Relaxed structures: Fm-3m BaSe(100) on Fd-3m Si(111)

5 cells of BaSe(100) on 9 of Si(111), with [001] along [1-21]; the film is strained by +4.6% and +0.6% in the plane and −0.7% along its normal. The learned potential PET-MAD placed the film on the substrate, for up to three pairs of terminations. DFT then relaxed up to 6 Å on each side of the interface, with the rest of the substrate held and the rest of the film rigid, and the same atoms of each slab alone.

The interface (30 Ba, 9 H, 30 Se and 144 Si atoms), relaxed in r2SCAN+rVV10:
213
Lattice="0 6.6516 0 -17.2813 -3.3258 0 0 0 57.6" pbc="T T F"
H -17.27 -3.32 7.07
H -15.35 0.006 7.07
H -11.509 0.006 7.07
H -7.669 0.006 7.07
H -3.829 0.006 7.07
H -13.43 3.332 7.07
H -9.589 3.332 7.07
H -5.749 3.332 7.07
H -1.909 3.332 7.07
Si -17.273 -3.322 8.564
Si -15.352 0.004 8.564
Si -11.512 0.004 8.564
Si -7.672 0.004 8.564
Si -3.832 0.004 8.564
Si -13.432 3.33 8.564
Si -9.592 3.33 8.564
Si -5.752 3.33 8.564
Si -1.911 3.33 8.564
Si -15.354 -2.215 9.32
Si -11.513 -2.215 9.32
Si -17.274 1.111 9.32
Si -13.433 1.111 9.32
Si -9.593 1.111 9.32
Si -5.753 1.111 9.32
Si -1.912 1.111 9.32
Si -7.673 4.437 9.32
Si -3.833 4.437 9.32
Si -15.352 -2.214 11.669
Si -11.512 -2.214 11.669
Si -17.272 1.112 11.669
Si -13.432 1.112 11.669
Si -9.591 1.112 11.669
Si -5.751 1.112 11.669
Si -1.911 1.112 11.669
Si -7.671 4.438 11.669
Si -3.831 4.438 11.669
Si -17.272 -1.106 12.449
Si -13.431 -1.106 12.449
Si -9.591 -1.106 12.449
Si -5.751 -1.106 12.449
Si -15.352 2.22 12.449
Si -11.511 2.22 12.449
Si -7.671 2.22 12.449
Si -3.831 2.22 12.449
Si -1.911 5.546 12.449
Si -13.441 -1.109 14.795
Si -9.601 -1.109 14.795
Si -5.76 -1.109 14.795
Si -15.361 2.217 14.795
Si -11.521 2.217 14.795
Si -7.681 2.217 14.795
Si -3.84 2.217 14.795
Si 0 2.217 14.795
Si -1.92 5.543 14.795
Si -15.361 0 15.579
Si -11.521 0 15.579
Si -7.681 0 15.579
Si -3.84 0 15.579
Si 0 0 15.579
Si -13.441 3.326 15.579
Si -9.601 3.326 15.579
Si -5.76 3.326 15.579
Si -1.92 3.326 15.579
Si -15.361 0 17.931
Si -11.521 0 17.931
Si -7.681 0 17.931
Si -3.84 0 17.931
Si 0 0 17.931
Si -13.441 3.326 17.931
Si -9.601 3.326 17.931
Si -5.76 3.326 17.931
Si -1.92 3.326 17.931
Si -15.361 -2.217 18.715
Si -11.521 -2.217 18.715
Si -13.441 1.109 18.715
Si -9.601 1.109 18.715
Si -5.76 1.109 18.715
Si -1.92 1.109 18.715
Si -7.681 4.434 18.715
Si -3.84 4.434 18.715
Si 0 4.434 18.715
Si -15.361 -2.217 21.067
Si -11.521 -2.217 21.067
Si -13.441 1.109 21.067
Si -9.601 1.109 21.067
Si -5.76 1.109 21.067
Si -1.92 1.109 21.067
Si -7.681 4.434 21.067
Si -3.84 4.434 21.067
Si 0 4.434 21.067
Si -13.441 -1.109 21.85
Si -9.601 -1.109 21.85
Si -5.76 -1.109 21.85
Si -15.361 2.217 21.85
Si -11.521 2.217 21.85
Si -7.681 2.217 21.85
Si -3.84 2.217 21.85
Si 0 2.217 21.85
Si -1.92 5.543 21.85
Si -13.441 -1.109 24.202
Si -9.601 -1.109 24.202
Si -5.76 -1.109 24.202
Si -15.361 2.217 24.202
Si -11.521 2.217 24.202
Si -7.681 2.217 24.202
Si -3.84 2.217 24.202
Si 0 2.217 24.202
Si -1.92 5.543 24.202
Si -15.361 0 24.986
Si -11.521 0 24.986
Si -7.681 0 24.986
Si -3.84 0 24.986
Si 0 0 24.986
Si -13.441 3.326 24.986
Si -9.601 3.326 24.986
Si -5.76 3.326 24.986
Si -1.92 3.326 24.986
Si -15.366 -0.03 27.332
Si -7.689 -0.007 27.336
Si -9.6 3.32 27.335
Si -1.922 3.297 27.332
Si -0.003 6.635 27.329
Si -11.497 0.006 27.362
Si -3.837 0.015 27.363
Si -13.451 3.339 27.363
Si -5.79 3.331 27.362
Si -13.453 1.097 28.072
Si -5.786 1.106 28.126
Si -11.504 4.432 28.124
Si -3.836 4.425 28.071
Si -0.003 4.414 28.064
Si -15.391 -2.235 28.164
Si -9.565 1.122 28.165
Si -1.896 1.091 28.162
Si -7.723 4.446 28.165
Si -13.486 1.082 30.413
Si -3.808 4.408 30.412
Si -0.007 4.463 30.399
Si -5.78 1.019 30.491
Si -9.622 1.17 30.55
Si -11.514 4.346 30.488
Si -15.395 -2.301 30.556
Si -1.898 1.023 30.553
Si -7.671 4.497 30.55
Si -13.439 -1.171 31.012
Si -3.853 2.154 31.009
Si -9.679 -1.045 31.334
Si -15.373 2.127 31.311
Si -11.613 2.139 31.277
Si -7.617 2.282 31.334
Si -0.007 2.287 31.276
Si -5.679 5.464 31.28
Si -1.922 5.452 31.311
Se -10.111 -0.568 33.7
Se -7.196 2.758 33.701
Se -0.014 2.786 33.674
Ba -13.87 -0.042 33.944
Ba -3.446 3.291 33.942
Ba -0.014 6.223 33.948
Ba -6.783 -0.411 34.103
Ba -10.527 2.915 34.106
Se -3.495 -0.07 34.281
Se -13.815 3.249 34.28
Ba -10.404 -0.455 37.322
Se -6.994 -0.467 37.345
Se -13.833 -0.334 37.315
Ba -3.436 -0.344 37.348
Se -10.324 2.858 37.346
Ba -6.914 2.871 37.322
Ba -0.019 2.891 37.296
Ba -13.883 2.98 37.348
Se -3.485 2.994 37.315
Se -0.018 6.205 37.297
Ba -13.844 -0.411 40.596
Se -10.387 -0.411 40.596
Ba -6.931 -0.411 40.596
Se -3.475 -0.411 40.596
Se -13.844 2.915 40.596
Ba -10.387 2.915 40.596
Se -6.931 2.915 40.596
Ba -3.475 2.914 40.596
Se -0.019 2.914 40.596
Ba -0.019 6.24 40.596
Se -13.844 -0.411 43.878
Ba -10.387 -0.411 43.878
Se -6.931 -0.411 43.878
Ba -3.475 -0.411 43.878
Ba -13.844 2.915 43.878
Se -10.387 2.915 43.878
Ba -6.931 2.915 43.878
Se -3.475 2.914 43.878
Ba -0.019 2.914 43.878
Se -0.019 6.24 43.878
Ba -13.837 -0.408 47.175
Se -10.391 -0.409 47.167
Ba -6.924 -0.408 47.175
Se -3.479 -0.409 47.167
Se -13.847 2.916 47.167
Ba -10.381 2.917 47.175
Se -6.935 2.916 47.167
Ba -3.468 2.917 47.175
Se -0.022 2.916 47.167
Ba -0.012 6.243 47.175
Se -13.844 -0.411 50.397
Ba -10.386 -0.41 50.37
Se -6.931 -0.411 50.397
Ba -3.473 -0.41 50.37
Ba -13.842 2.915 50.37
Se -10.388 2.915 50.397
Ba -6.93 2.915 50.37
Se -3.475 2.915 50.397
Ba -0.017 2.915 50.37
Se -0.019 6.241 50.397

The strained slab of Fm-3m BaSe(100) alone (30 Ba and 30 Se atoms), relaxed in r2SCAN+rVV10:
60
Lattice="0 6.6516 0 -17.2813 -3.3258 0 0 0 30.24" pbc="T T F"
Ba -13.848 -0.432 6.987
Se -10.393 -0.432 6.961
Ba -6.936 -0.432 6.987
Se -3.481 -0.432 6.961
Se -13.85 2.894 6.961
Ba -10.392 2.894 6.987
Se -6.937 2.894 6.961
Ba -3.479 2.894 6.987
Se -0.024 2.894 6.961
Ba -0.023 6.22 6.987
Se -13.851 -0.431 10.189
Ba -10.393 -0.431 10.182
Se -6.939 -0.431 10.189
Ba -3.48 -0.431 10.182
Ba -13.849 2.895 10.182
Se -10.395 2.895 10.189
Ba -6.937 2.895 10.182
Se -3.482 2.895 10.189
Ba -0.024 2.895 10.182
Se -0.026 6.221 10.189
Ba -13.85 -0.432 13.478
Se -10.394 -0.432 13.478
Ba -6.938 -0.432 13.478
Se -3.482 -0.432 13.478
Se -13.85 2.894 13.478
Ba -10.394 2.894 13.478
Se -6.938 2.894 13.478
Ba -3.482 2.894 13.478
Se -0.025 2.894 13.478
Ba -0.025 6.22 13.478
Se -13.85 -0.432 16.76
Ba -10.394 -0.432 16.76
Se -6.938 -0.432 16.76
Ba -3.482 -0.432 16.76
Ba -13.85 2.894 16.76
Se -10.394 2.894 16.76
Ba -6.938 2.894 16.76
Se -3.482 2.894 16.76
Ba -0.025 2.894 16.76
Se -0.025 6.22 16.76
Se -10.398 -0.43 20.05
Se -3.485 -0.43 20.05
Se -13.854 2.895 20.05
Se -6.941 2.896 20.05
Se -0.029 2.896 20.05
Ba -13.843 -0.429 20.057
Ba -6.931 -0.429 20.057
Ba -10.387 2.897 20.057
Ba -3.475 2.897 20.057
Ba -0.018 6.222 20.057
Se -13.851 -0.431 23.279
Ba -10.393 -0.431 23.252
Se -6.938 -0.431 23.279
Ba -3.48 -0.431 23.252
Ba -13.849 2.895 23.252
Se -10.394 2.894 23.279
Ba -6.936 2.894 23.252
Se -3.482 2.894 23.279
Ba -0.024 2.894 23.252
Se -0.025 6.22 23.279
